Relaxed structures from a DFT study of a Si dangling bond (backed by two O and one Si) near the interface of SiO2 on Si(110)

They can include metastable forms and reference structures, such as a clean host or a free molecule. Learned potentials proposed many of the starting structures, and made any amorphous part.

A reaction's end (H7O74Si152, net moment 1 μB), relaxed in r2SCAN:
233
Lattice="10.8886 0 0 0 11.5491 0 -0.1241 0.8352 31.0585" pbc="T T T"
Si 1.501 0.299 0.624
Si 7.923 2.141 0.64
Si 1.515 4.075 0.559
Si 2.856 6.024 0.699
Si 7.952 6.064 0.66
Si 1.432 7.881 0.674
Si 2.723 9.85 0.713
Si 6.623 0.192 0.841
Si 2.903 2.182 0.787
Si 8.067 9.911 0.818
Si 6.666 4.113 0.861
Si 6.683 8.02 0.868
Si 9.499 2.175 2.442
Si 0.022 4.091 2.45
Si 0.009 0.274 2.499
Si 9.516 6.018 2.462
Si -0.009 7.936 2.554
Si 9.538 9.885 2.631
Si 4.065 6.021 2.711
Si 3.989 9.863 2.701
Si 5.343 0.226 2.771
Si 4.05 2.183 2.803
Si 5.393 4.098 2.793
Si 5.378 7.974 2.785
Si 1.291 0.257 4.512
Si 8.181 2.17 4.457
Si 1.286 4.103 4.484
Si 8.184 6.018 4.468
Si 1.294 7.94 4.534
Si 6.816 0.245 4.582
Si 2.632 2.181 4.63
Si 6.833 4.096 4.604
Si 2.65 6.021 4.569
Si 6.825 7.947 4.609
Si 2.632 9.873 4.587
Si 8.178 9.874 4.568
Si 9.5 2.173 6.421
Si 10.848 4.103 6.433
Si 9.496 6.027 6.434
Si 5.423 0.252 6.483
Si 10.853 0.25 6.462
Si 4.059 2.181 6.501
Si 5.431 4.1 6.497
Si 4.06 6.021 6.466
Si 5.424 7.946 6.502
Si 10.853 7.943 6.473
Si 4.057 9.876 6.475
Si 9.507 9.874 6.501
Si 1.347 0.253 8.379
Si 6.777 0.254 8.4
Si 2.702 2.18 8.414
Si 8.138 2.178 8.353
Si 1.341 4.106 8.355
Si 6.78 4.104 8.412
Si 2.708 6.026 8.39
Si 8.133 6.031 8.366
Si 1.35 7.952 8.383
Si 6.774 7.956 8.428
Si 2.711 9.877 8.409
Si 8.137 9.878 8.414
Si 4.065 2.183 10.332
Si 9.518 2.182 10.266
Si -0.023 4.11 10.277
Si 5.42 4.106 10.331
Si 4.073 6.038 10.311
Si 9.513 6.04 10.277
Si -0.012 7.958 10.308
Si 4.07 9.883 10.336
Si 9.522 9.881 10.317
Si -0.015 11.804 10.305
Si 5.422 11.806 10.318
Si 5.427 7.96 10.358
Si 2.694 2.189 12.242
Si 8.158 2.186 12.187
Si 1.346 4.126 12.198
Si 6.801 4.117 12.232
Si 2.713 6.044 12.226
Si 8.159 6.044 12.208
Si 1.349 7.97 12.234
Si 8.171 9.885 12.247
Si 1.344 11.808 12.237
Si 6.806 11.806 12.215
Si 6.798 7.977 12.279
Si 2.712 9.888 12.266
Si 4.093 2.183 14.132
Si 9.547 2.197 14.08
Si -0.002 4.123 14.121
Si 5.431 4.113 14.148
Si 4.113 6.069 14.12
Si 9.526 6.058 14.117
Si 5.441 11.822 14.125
Si -0.009 7.978 14.159
Si 5.434 7.998 14.217
Si 4.063 9.913 14.215
Si 9.518 9.895 14.191
Si -0.006 11.817 14.171
Si 1.496 4.101 15.945
Si 8.234 2.211 16.004
Si 2.749 6.062 16.014
Si 8.098 6.064 15.987
Si 6.812 11.865 16.019
Si 2.811 2.16 16.091
Si 6.809 4.106 16.051
Si 1.366 7.984 16.079
Si 8.095 9.908 16.085
Si 1.33 11.858 16.115
Si 6.718 7.994 16.209
Si 2.705 9.929 16.169
Si 0.199 4.175 17.832
Si 9.543 5.932 17.788
Si 9.637 2.339 17.904
Si 10.736 7.967 17.889
Si 4.178 2.187 18.033
Si 5.488 4.132 18.008
Si 4.043 5.988 17.956
Si 9.451 9.959 17.982
Si 5.519 11.797 17.96
Si 4.026 10.01 18.148
Si -0.043 11.841 18.058
Si 5.279 7.952 18.159
O 8.595 2.793 19.113
H 3.285 2.182 19.234
O 8.671 5.562 19.164
O 6.582 11.637 19.231
O 1.002 4.313 19.295
O 3.107 5.929 19.326
O 6.407 4.213 19.396
O 0.876 11.656 19.423
O 8.623 9.915 19.489
O 6.043 7.681 19.633
O 3.192 10.382 19.554
Si 7.992 4.177 19.692
Si 0.505 7.939 20.09
Si 1.913 5.299 20.192
Si 1.82 10.725 20.346
Si 7.469 10.804 20.266
H 9.153 8.635 20.438
O 1.03 6.565 20.747
O 1.143 9.278 20.689
O 9.807 7.998 20.856
Si 6.008 8.215 21.146
O 6.645 9.708 21.13
O 8.343 4.131 21.252
H 9.455 7.19 21.316
O 8.113 11.864 21.3
O 2.457 4.516 21.48
O 4.529 8.31 21.804
O 1.943 11.466 21.767
O 6.851 7.226 22.149
O 4.928 4.011 22.339
O 3.105 2.104 22.385
Si 3.34 3.698 22.53
O 6.608 2.053 22.718
Si 8.713 4.636 22.711
O 9.092 6.25 22.711
Si 7.705 0.874 22.766
Si 2.067 1.004 22.958
Si 6.068 3.437 23.348
O 9.97 3.828 23.295
Si 7.97 7.289 23.337
O 0.699 1.76 23.394
Si 4.36 8.399 23.419
O 9.026 1.372 23.517
O 8.318 8.873 23.48
O 7.344 4.421 23.56
O 7.02 11.229 23.581
O 3.1 9.305 23.807
Si 10.212 2.36 23.966
O 4.089 6.904 24
O 5.734 9.016 24.044
O 2.93 4.064 24.062
Si 7.158 9.774 24.219
O 2.627 11.807 24.284
O 0.712 10.139 24.701
O 5.343 3.272 24.796
Si 2.316 10.305 24.819
O 7.793 6.804 24.872
H 0.262 9.317 24.909
Si 3.903 3.802 25.344
Si 3.594 6.705 25.539
O 10.125 2.545 25.576
O 1.986 6.924 25.643
O 7.536 9.961 25.774
O 10.27 7.153 25.911
O 9.065 4.873 26.149
O 4.029 5.243 26.082
Si 8.799 6.464 26.113
H 6.622 0.734 26.334
O 3.275 2.685 26.306
O 2.833 10.046 26.333
O 4.337 7.868 26.366
Si 0.788 7.015 26.725
Si 9.458 3.425 26.766
Si 6.731 10.913 26.834
O 5.275 10.282 27.027
Si 4.036 9.279 27.105
O 8.119 2.78 27.415
O 8.125 7.044 27.45
O 1.371 1.301 27.569
Si 2.649 2.272 27.731
O 0.838 5.743 27.686
O 1 8.299 27.664
O 10.472 3.559 28.019
O 7.476 10.879 28.261
O 9.866 12.021 28.356
O 2.177 3.628 28.488
O 9.684 9.42 28.497
O 3.735 1.468 28.623
Si 0.787 4.444 28.628
O 7.371 4.939 28.692
O 3.818 8.861 28.652
Si 7.437 3.34 28.782
Si 7.395 6.537 28.801
Si 0.546 12.114 28.751
O 5.912 2.83 28.853
O 5.883 7.121 28.858
Si 0.358 9.17 28.853
O 1.116 10.602 28.906
Si 8.936 10.802 28.904
Si 4.795 2.04 29.705
Si 4.739 7.963 29.651
O 8.29 2.9 30.096
O 8.275 6.965 30.101
O 0.688 1.321 30.175
O 0.555 4.844 30.172
O 0.485 8.486 30.305
O 3.752 6.957 30.445
O 5.524 0.873 30.548
O 8.865 10.869 30.508
H 3.535 10.688 30.625
O 3.992 3.017 30.709
O 5.506 8.969 30.65
H 5.595 5.008 30.777

A reaction's end (H7O74Si152, net moment 1 μB), relaxed in r2SCAN:
233
Lattice="10.8886 0 0 0 11.5491 0 -0.1241 0.8352 31.0585" pbc="T T T"
Si 1.518 4.097 0.537
Si 1.5 0.315 0.615
Si 7.924 2.155 0.631
Si 7.958 6.08 0.642
Si 2.863 6.045 0.684
Si 1.435 7.897 0.669
Si 2.724 9.867 0.703
Si 6.625 0.206 0.838
Si 2.903 2.2 0.768
Si 6.672 4.13 0.849
Si 8.068 9.924 0.811
Si 6.685 8.034 0.858
Si 9.503 2.198 2.434
Si 0.028 4.114 2.436
Si 0.013 0.296 2.494
Si 9.52 6.04 2.45
Si -0.005 7.958 2.55
Si 9.542 9.907 2.622
Si 4.07 6.041 2.7
Si 3.992 9.883 2.692
Si 5.344 0.249 2.767
Si 4.051 2.207 2.789
Si 5.399 4.118 2.783
Si 5.382 7.993 2.776
Si 8.185 2.195 4.45
Si 1.295 0.281 4.506
Si 1.288 4.127 4.474
Si 8.189 6.042 4.457
Si 1.299 7.964 4.529
Si 6.818 0.271 4.577
Si 2.636 2.206 4.618
Si 6.837 4.121 4.596
Si 2.654 6.043 4.558
Si 6.829 7.97 4.598
Si 2.637 9.897 4.58
Si 8.181 9.9 4.556
Si 9.501 2.196 6.418
Si 10.85 4.127 6.425
Si 9.498 6.051 6.428
Si 5.426 0.278 6.48
Si 10.857 0.275 6.454
Si 4.059 2.204 6.492
Si 5.435 4.124 6.487
Si 4.06 6.043 6.458
Si 5.427 7.97 6.491
Si 10.856 7.969 6.468
Si 4.058 9.899 6.469
Si 9.508 9.898 6.489
Si 1.348 0.275 8.375
Si 6.775 0.276 8.404
Si 2.704 2.203 8.406
Si 8.138 2.2 8.353
Si 1.339 4.126 8.353
Si 6.78 4.125 8.408
Si 2.708 6.047 8.384
Si 8.135 6.054 8.361
Si 1.349 7.972 8.383
Si 6.772 7.975 8.42
Si 2.71 9.899 8.403
Si 8.134 9.899 8.398
Si 5.419 0.277 10.328
Si 4.058 2.203 10.329
Si 9.508 2.199 10.274
Si -0.025 4.13 10.277
Si 5.421 4.127 10.327
Si 4.063 6.052 10.312
Si 9.505 6.057 10.28
Si -0.013 7.976 10.309
Si 4.061 9.9 10.341
Si 9.513 9.898 10.305
Si -0.018 11.823 10.3
Si 5.422 7.978 10.351
Si 2.683 2.202 12.236
Si 8.149 2.197 12.201
Si 1.332 4.135 12.207
Si 6.794 4.129 12.235
Si 2.701 6.056 12.228
Si 8.151 6.059 12.211
Si 1.34 7.98 12.248
Si 8.162 9.901 12.229
Si 1.335 11.819 12.236
Si 6.793 11.816 12.237
Si 6.791 7.988 12.276
Si 2.704 9.903 12.272
Si 4.076 2.188 14.128
Si 9.524 2.192 14.107
Si -0.025 4.127 14.131
Si 5.417 4.117 14.146
Si 4.091 6.074 14.13
Si 9.504 6.065 14.134
Si -0.016 7.982 14.179
Si 5.425 8 14.211
Si 4.047 9.911 14.224
Si 9.504 9.898 14.162
Si -0.013 11.82 14.168
Si 5.428 11.828 14.157
Si 8.211 2.197 16.04
Si 1.467 4.116 15.954
Si 6.794 4.094 16.047
Si 2.725 6.075 16.025
Si 8.075 6.055 16.005
Si 8.085 9.912 16.042
Si 2.779 2.175 16.071
Si 1.316 7.98 16.132
Si 1.335 11.857 16.112
Si 6.777 11.853 16.083
Si 6.712 7.996 16.197
Si 2.685 9.908 16.18
Si 9.523 5.952 17.814
Si 9.642 2.343 17.937
Si 0.186 4.199 17.856
Si 9.419 9.982 17.942
Si 4.122 2.2 18.021
Si 5.472 4.121 17.997
Si 4.046 5.988 17.959
Si 10.702 7.983 17.97
Si -0.041 11.835 18.046
Si 5.441 11.805 18.036
Si 5.297 7.943 18.169
Si 3.982 9.969 18.186
H 3.212 2.225 19.206
O 8.62 2.797 19.157
O 8.658 5.556 19.191
O 1.007 4.343 19.296
O 3.129 5.917 19.322
O 8.489 10.148 19.291
O 6.402 4.183 19.368
O 0.858 11.625 19.413
O 6.389 11.746 19.383
O 6.112 7.654 19.594
O 3.088 10.237 19.562
Si 7.975 4.17 19.73
Si 1.921 5.331 20.207
Si 0.287 7.92 20.24
Si 7.421 10.86 20.259
Si 1.734 10.652 20.371
H 9.173 7.099 20.628
O 1.067 6.588 20.758
O 9.657 7.907 20.843
O 0.97 9.282 20.775
Si 6.131 8.176 21.123
O 6.661 9.702 21.095
O 8.251 4.152 21.295
O 8.101 11.876 21.317
O 2.494 4.518 21.468
O 4.649 8.194 21.792
O 1.948 11.439 21.755
O 7.019 7.198 22.085
O 3.074 2.096 22.365
O 4.946 3.959 22.369
Si 3.347 3.681 22.528
Si 7.699 0.806 22.81
O 6.61 1.993 22.794
Si 8.712 4.568 22.769
O 9.191 6.118 22.859
Si 2.084 0.963 22.956
O 9.953 3.667 23.24
Si 8.126 7.273 23.291
H 0.621 7.554 23.288
O 0.705 1.653 23.449
Si 6.072 3.384 23.4
Si 4.454 8.316 23.397
O 8.426 8.865 23.478
O 9.024 1.232 23.604
O 7.357 4.34 23.643
O 6.995 11.142 23.578
O 3.211 9.266 23.754
Si 10.206 2.252 23.988
O 4.117 6.845 24.005
O 5.825 8.896 24.049
O 2.923 4.045 24.058
H 0.443 9.226 24.244
Si 7.227 9.697 24.22
O 2.713 11.769 24.256
O 0.797 10.037 24.625
Si 2.394 10.253 24.749
O 5.319 3.234 24.837
O 7.816 6.845 24.848
Si 3.88 3.783 25.351
Si 3.607 6.684 25.54
O 10.129 2.52 25.591
O 2.005 6.946 25.634
O 7.589 9.922 25.778
O 10.282 7.137 25.919
O 9.06 4.868 26.124
O 4.001 5.217 26.102
Si 8.802 6.466 26.08
H 6.675 0.71 26.302
O 3.233 2.673 26.311
O 2.861 10.014 26.287
O 4.367 7.834 26.372
Si 0.802 7.029 26.711
Si 9.458 3.43 26.75
Si 6.763 10.887 26.801
O 5.298 10.271 26.979
Si 4.063 9.265 27.069
O 8.122 2.786 27.414
O 8.13 7.028 27.435
O 1.357 1.293 27.584
Si 2.633 2.265 27.741
O 0.886 5.745 27.666
O 1.013 8.291 27.684
O 10.466 3.583 28.012
O 7.467 10.862 28.257
O 9.853 12.014 28.356
O 2.166 3.611 28.518
O 9.679 9.409 28.505
O 3.727 1.467 28.632
Si 0.79 4.458 28.613
O 3.842 8.883 28.63
O 7.366 4.942 28.715
Si 7.441 3.343 28.775
Si 7.408 6.541 28.787
Si 0.529 12.108 28.757
O 5.919 2.826 28.854
O 5.899 7.133 28.866
Si 0.355 9.165 28.853
O 1.105 10.601 28.927
Si 8.926 10.79 28.895
Si 4.75 7.985 29.633
Si 4.796 2.043 29.698
O 8.293 2.901 30.096
O 8.287 6.976 30.091
O 0.662 1.322 30.184
O 0.552 4.873 30.16
O 0.475 8.492 30.316
O 3.757 6.985 30.435
O 8.858 10.871 30.503
O 5.52 0.88 30.556
O 5.506 8.989 30.648
H 3.543 10.704 30.621
O 4.004 3.027 30.71
H 5.587 5.026 30.778

A reaction's end (H7O74Si152, net moment 1 μB), relaxed in r2SCAN:
233
Lattice="10.8886 0 0 0 11.5491 0 -0.1241 0.8352 31.0585" pbc="T T T"
Si 1.511 4.099 0.53
Si 1.495 0.319 0.606
Si 7.921 2.161 0.614
Si 7.954 6.084 0.627
Si 1.436 7.897 0.645
Si 2.86 6.045 0.673
Si 2.72 9.871 0.688
Si 6.619 0.214 0.819
Si 2.899 2.205 0.758
Si 6.667 4.135 0.834
Si 6.681 8.037 0.848
Si 8.06 9.93 0.798
Si 9.498 2.205 2.419
Si 0.023 4.121 2.427
Si 9.515 6.046 2.435
Si 0.009 0.304 2.482
Si -0.011 7.965 2.521
Si 9.537 9.915 2.607
Si 5.342 0.254 2.75
Si 4.068 6.045 2.687
Si 3.989 9.889 2.678
Si 4.048 2.212 2.776
Si 5.398 4.124 2.769
Si 5.378 7.999 2.764
Si 8.182 2.203 4.437
Si 8.186 6.051 4.445
Si 1.292 0.29 4.494
Si 1.285 4.135 4.464
Si 2.651 6.052 4.544
Si 1.294 7.973 4.505
Si 8.179 9.908 4.544
Si 6.815 0.279 4.562
Si 2.635 2.214 4.606
Si 6.834 4.129 4.584
Si 6.826 7.979 4.586
Si 2.634 9.905 4.566
Si 10.855 0.286 6.442
Si 9.499 2.207 6.404
Si 10.848 4.138 6.415
Si 4.056 6.055 6.447
Si 9.496 6.062 6.415
Si 10.856 7.98 6.448
Si 5.424 0.287 6.466
Si 4.057 2.215 6.481
Si 5.432 4.135 6.476
Si 5.425 7.981 6.48
Si 4.054 9.909 6.457
Si 9.506 9.908 6.477
Si 8.137 2.213 8.339
Si 1.337 4.139 8.344
Si 1.345 0.288 8.365
Si 6.775 0.288 8.39
Si 2.702 2.216 8.397
Si 6.779 4.138 8.397
Si 2.705 6.061 8.374
Si 8.135 6.066 8.351
Si 1.345 7.985 8.365
Si 6.772 7.988 8.409
Si 2.707 9.911 8.392
Si 8.135 9.911 8.39
Si -0.02 0.288 10.29
Si 5.418 0.29 10.313
Si 4.059 2.217 10.318
Si 9.506 2.214 10.261
Si -0.025 4.145 10.272
Si 5.42 4.142 10.319
Si 4.063 6.067 10.302
Si 9.505 6.072 10.272
Si -0.011 7.99 10.295
Si 5.422 7.992 10.339
Si 4.059 9.913 10.33
Si 9.512 9.91 10.3
Si 2.688 2.217 12.229
Si 8.142 2.214 12.186
Si 6.79 4.148 12.231
Si 1.341 4.155 12.199
Si 2.707 6.077 12.221
Si 8.151 6.075 12.206
Si 1.338 7.995 12.236
Si 8.161 9.914 12.228
Si 1.337 11.834 12.224
Si 6.789 11.828 12.224
Si 6.787 8.002 12.267
Si 2.704 9.917 12.263
Si 4.081 2.203 14.124
Si 9.538 2.222 14.074
Si 5.417 4.14 14.15
Si -0.017 4.153 14.12
Si 4.08 6.092 14.139
Si 9.509 6.09 14.125
Si -0.02 11.834 14.15
Si 0.001 7.997 14.178
Si 5.42 8.016 14.203
Si 4.034 9.921 14.226
Si 9.513 9.902 14.157
Si 5.43 11.836 14.15
Si 8.241 2.241 16.006
Si 1.454 4.13 15.963
Si 2.691 6.103 16.025
Si 8.097 6.087 16.009
Si 6.849 11.882 16.03
Si 2.764 2.184 16.055
Si 6.801 4.13 16.052
Si 8.125 9.916 16.063
Si 1.324 11.863 16.092
Si 1.244 7.98 16.191
Si 6.72 8.017 16.179
Si 2.647 9.898 16.173
Si 9.649 2.344 17.92
Si 0.166 4.228 17.868
Si 9.502 5.977 17.86
Si 5.513 11.845 17.944
Si 4.133 2.201 17.979
Si 5.443 4.142 17.991
Si 4.011 6.019 17.957
Si 9.455 9.946 17.986
Si -0.037 11.832 18.034
Si 5.275 7.971 18.125
Si 4.043 10.048 18.104
Si 10.706 7.959 18.166
O 8.566 2.746 19.109
H 3.251 2.185 19.186
O 8.576 5.501 19.157
O 0.986 4.39 19.31
O 3.096 5.984 19.327
O 6.418 11.724 19.326
O 6.343 4.132 19.386
O 8.528 10.103 19.355
O 0.905 11.643 19.383
O 3.31 10.543 19.521
O 6.073 7.681 19.566
Si 7.929 4.117 19.696
Si 1.904 5.372 20.219
Si 7.416 10.852 20.238
Si 1.893 10.734 20.287
Si 0.338 7.999 20.523
O 1.4 9.234 20.561
O 1.076 6.584 20.892
Si 6.071 8.191 21.086
O 6.657 9.7 21.101
O 8.242 4.055 21.263
O 8.086 11.876 21.3
O 2.518 4.506 21.431
O 1.935 11.454 21.739
O 4.589 8.248 21.758
O 6.892 7.178 22.082
O 3.103 2.1 22.353
O 4.961 3.975 22.36
O -0.08 8.379 22.382
Si 3.362 3.692 22.5
H 9.95 8.786 22.609
Si 8.704 4.555 22.701
Si 7.698 0.82 22.786
O 6.588 1.98 22.802
O 9.114 6.129 22.758
Si 2.086 0.99 22.921
H 0.575 8.838 22.946
O 9.967 3.71 23.221
Si 8.008 7.198 23.262
O 0.708 1.68 23.423
Si 6.074 3.389 23.39
Si 4.424 8.332 23.363
O 8.377 8.805 23.408
O 9.032 1.262 23.561
O 7.369 4.335 23.615
O 7.03 11.139 23.566
O 3.201 9.301 23.743
Si 10.209 2.288 23.955
O 2.928 4.05 24.033
O 4.083 6.864 23.971
O 5.8 8.903 24.025
Si 7.207 9.684 24.181
O 2.686 11.787 24.236
O 0.826 9.936 24.554
O 5.326 3.249 24.83
O 7.767 6.818 24.832
Si 2.415 10.283 24.755
Si 3.878 3.788 25.328
H 0.295 9.686 25.314
Si 3.574 6.682 25.505
O 10.121 2.53 25.563
O 1.968 6.917 25.598
O 7.609 9.879 25.735
O 10.247 7.153 25.886
O 9.051 4.872 26.107
O 3.992 5.227 26.074
Si 8.775 6.462 26.062
H 6.711 12.222 26.248
O 3.227 2.678 26.287
O 4.317 7.841 26.341
O 2.85 10.045 26.293
Si 9.449 3.432 26.731
Si 0.772 7.026 26.677
Si 6.782 10.855 26.76
O 5.31 10.249 26.917
Si 4.059 9.268 27.055
O 8.115 2.786 27.393
O 8.109 7.038 27.411
O 1.345 1.31 27.566
O 0.99 8.336 27.592
Si 2.623 2.284 27.72
O 0.839 5.782 27.68
O 10.46 3.589 27.988
O 7.473 10.833 28.218
O 9.849 12.011 28.333
O 2.157 3.641 28.478
O 9.687 9.412 28.479
O 3.715 1.484 28.612
Si 0.773 4.471 28.603
O 3.846 8.899 28.614
O 7.363 4.947 28.684
Si 0.524 12.12 28.744
O 5.908 2.835 28.828
Si 7.432 3.348 28.756
Si 7.394 6.545 28.77
O 5.885 7.136 28.839
Si 0.366 9.171 28.82
O 1.107 10.611 28.888
Si 8.924 10.786 28.88
Si 4.746 7.989 29.622
Si 4.787 2.056 29.681
O 8.285 2.907 30.073
O 8.275 6.983 30.069
O 0.655 1.324 30.169
O 0.54 4.866 30.152
O 0.513 8.476 30.264
O 3.745 6.991 30.413
O 5.515 0.891 30.532
O 8.847 10.866 30.482
O 5.507 8.991 30.63
H 3.532 10.713 30.6
O 3.992 3.04 30.688
H 5.586 5.032 30.758

A reaction's end (H7O74Si152, net moment 1 μB), relaxed in r2SCAN:
233
Lattice="10.8886 0 0 0 11.5491 0 -0.1241 0.8352 31.0585" pbc="T T T"
Si 1.52 4.116 0.521
Si 1.495 0.33 0.603
Si 7.923 2.171 0.614
Si 7.958 6.095 0.622
Si 2.865 6.063 0.671
Si 1.433 7.912 0.666
Si 2.72 9.883 0.692
Si 6.626 0.221 0.823
Si 2.901 2.215 0.751
Si 6.67 4.147 0.834
Si 6.685 8.047 0.847
Si 8.067 9.937 0.802
Si 9.502 2.215 2.418
Si 0.029 4.13 2.421
Si 9.518 6.054 2.434
Si 0.012 0.312 2.484
Si -0.007 7.972 2.544
Si 9.542 9.923 2.613
Si 4.07 6.055 2.688
Si 3.992 9.898 2.679
Si 5.343 0.264 2.752
Si 4.048 2.222 2.773
Si 5.399 4.133 2.769
Si 5.381 8.008 2.764
Si 8.185 2.21 4.436
Si 8.188 6.056 4.442
Si 1.294 0.296 4.495
Si 1.287 4.141 4.461
Si 2.654 6.058 4.546
Si 1.299 7.978 4.521
Si 8.18 9.915 4.546
Si 6.817 0.286 4.563
Si 2.636 2.221 4.604
Si 6.835 4.135 4.584
Si 6.829 7.985 4.586
Si 2.636 9.912 4.567
Si 10.856 0.29 6.442
Si 9.5 2.211 6.404
Si 10.85 4.141 6.412
Si 4.059 6.058 6.448
Si 9.497 6.065 6.413
Si 5.426 0.292 6.465
Si 4.058 2.218 6.479
Si 5.434 4.138 6.476
Si 5.426 7.985 6.479
Si 10.856 7.983 6.46
Si 4.057 9.914 6.456
Si 9.507 9.912 6.48
Si 8.137 2.214 8.339
Si 1.339 4.14 8.34
Si 8.133 6.067 8.345
Si 1.346 0.288 8.363
Si 6.775 0.289 8.389
Si 2.702 2.217 8.393
Si 6.779 4.139 8.397
Si 2.707 6.062 8.374
Si 1.348 7.986 8.375
Si 6.771 7.989 8.409
Si 2.709 9.913 8.391
Si 8.134 9.912 8.391
Si -0.02 0.287 10.288
Si 5.418 0.289 10.31
Si 4.058 2.215 10.314
Si 9.509 2.213 10.26
Si -0.025 4.145 10.265
Si 5.419 4.14 10.318
Si 4.062 6.066 10.304
Si 9.505 6.071 10.263
Si -0.013 7.99 10.303
Si 5.422 7.991 10.34
Si 4.059 9.913 10.329
Si 9.511 9.91 10.301
Si 2.682 2.214 12.22
Si 8.147 2.212 12.184
Si 6.792 4.143 12.227
Si 1.336 4.15 12.194
Si 2.703 6.071 12.223
Si 8.149 6.071 12.191
Si 1.337 7.993 12.245
Si 8.159 9.911 12.229
Si 1.332 11.831 12.224
Si 6.794 11.829 12.215
Si 6.787 7.998 12.268
Si 2.702 9.915 12.262
Si 4.076 2.202 14.109
Si 9.525 2.214 14.088
Si -0.021 4.141 14.115
Si 5.416 4.13 14.14
Si 4.084 6.083 14.133
Si 9.503 6.072 14.109
Si 5.425 11.841 14.127
Si -0.019 7.992 14.179
Si 5.424 8.01 14.208
Si 4.046 9.922 14.212
Si 9.502 9.908 14.167
Si -0.022 11.833 14.153
Si 2.774 2.183 16.047
Si 8.216 2.226 16.02
Si 1.453 4.118 15.953
Si 2.711 6.078 16.03
Si 8.072 6.064 15.97
Si 6.798 11.881 16.032
Si 6.775 4.113 16.056
Si 1.3 7.983 16.142
Si 8.081 9.926 16.053
Si 1.339 11.865 16.082
Si 6.713 8.001 16.197
Si 2.676 9.912 16.166
Si 9.473 5.898 17.802
Si 9.63 2.328 17.932
Si 0.176 4.178 17.861
Si 9.43 10.043 17.946
Si 4.112 2.19 17.994
Si 5.439 4.121 18.016
Si 4.01 6.003 17.981
Si 10.594 7.977 18.011
Si 5.473 11.824 17.963
Si -0.009 11.86 18.022
Si 4.023 10.001 18.136
Si 5.286 7.946 18.155
H 8.981 7.709 18.324
O 8.599 5.439 19.123
H 3.208 2.179 19.183
O 8.583 2.705 19.155
O 0.997 4.328 19.297
O 3.048 5.989 19.32
O 6.432 11.735 19.306
O 6.358 4.098 19.393
O 8.595 10.183 19.384
O 0.893 11.62 19.38
O 3.217 10.387 19.537
O 6.093 7.663 19.584
Si 7.941 4.087 19.725
Si 1.868 5.348 20.214
Si 0.274 7.944 20.279
Si 1.823 10.679 20.322
Si 7.423 10.898 20.253
O 1.191 9.227 20.628
O 0.953 6.559 20.778
H 9.264 8.89 20.774
O 9.738 8.097 21.059
Si 6.126 8.184 21.11
O 6.694 9.703 21.066
O 8.247 4.09 21.284
O 8.055 11.922 21.326
O 2.48 4.549 21.464
O 1.944 11.441 21.732
O 4.646 8.231 21.781
O 7.001 7.209 22.077
O 3.04 2.115 22.347
O 4.923 3.975 22.368
Si 3.323 3.698 22.522
Si 8.705 4.567 22.741
Si 7.661 0.826 22.831
O 6.564 2 22.824
O 9.194 6.109 22.823
Si 2.061 0.969 22.933
O 9.942 3.669 23.234
Si 8.147 7.277 23.242
O 0.671 1.639 23.421
Si 6.051 3.413 23.403
Si 4.45 8.331 23.388
O 8.421 8.879 23.446
O 8.989 1.246 23.623
O 7.346 4.358 23.62
O 6.973 11.139 23.575
O 3.211 9.281 23.752
Si 10.188 2.256 23.982
O 4.106 6.857 23.989
O 5.821 8.896 24.049
O 2.899 4.054 24.054
Si 7.223 9.693 24.209
O 2.687 11.779 24.235
H 0.366 9.208 24.574
O 0.784 10.072 24.581
Si 2.381 10.265 24.738
O 5.306 3.28 24.844
O 7.839 6.863 24.811
Si 3.856 3.805 25.348
Si 3.593 6.707 25.524
O 10.134 2.53 25.585
O 1.992 6.986 25.613
O 7.598 9.919 25.765
O 10.284 7.172 25.909
O 9.077 4.889 26.109
O 3.964 5.241 26.1
Si 8.806 6.485 26.054
H 6.703 0.716 26.285
O 3.22 2.687 26.305
O 2.844 10.022 26.277
O 4.36 7.85 26.358
Si 9.461 3.447 26.737
Si 0.803 7.039 26.705
Si 6.769 10.891 26.781
O 5.293 10.294 26.936
Si 4.061 9.285 27.049
O 8.118 2.809 27.394
O 8.123 7.04 27.408
O 1.35 1.3 27.578
O 0.894 5.742 27.638
Si 2.626 2.272 27.735
O 1.013 8.293 27.69
O 10.461 3.595 28.006
O 7.458 10.854 28.244
O 9.843 12.018 28.343
O 2.161 3.615 28.52
O 9.676 9.414 28.493
O 3.725 1.474 28.621
Si 0.789 4.468 28.602
O 3.851 8.914 28.614
O 7.356 4.96 28.699
Si 0.518 12.117 28.749
O 5.915 2.838 28.836
Si 7.436 3.361 28.757
Si 7.404 6.559 28.765
O 5.898 7.156 28.848
Si 0.35 9.173 28.852
O 1.097 10.61 28.922
Si 8.918 10.793 28.883
Si 4.751 8.009 29.618
Si 4.796 2.054 29.684
O 8.289 2.92 30.077
O 0.551 4.899 30.144
O 8.286 6.992 30.07
O 0.648 1.331 30.175
O 0.465 8.504 30.317
O 3.754 7.01 30.418
O 5.523 0.892 30.54
O 8.853 10.877 30.491
O 5.508 9.008 30.636
H 3.535 10.717 30.606
O 4.005 3.038 30.696
H 5.582 5.042 30.765
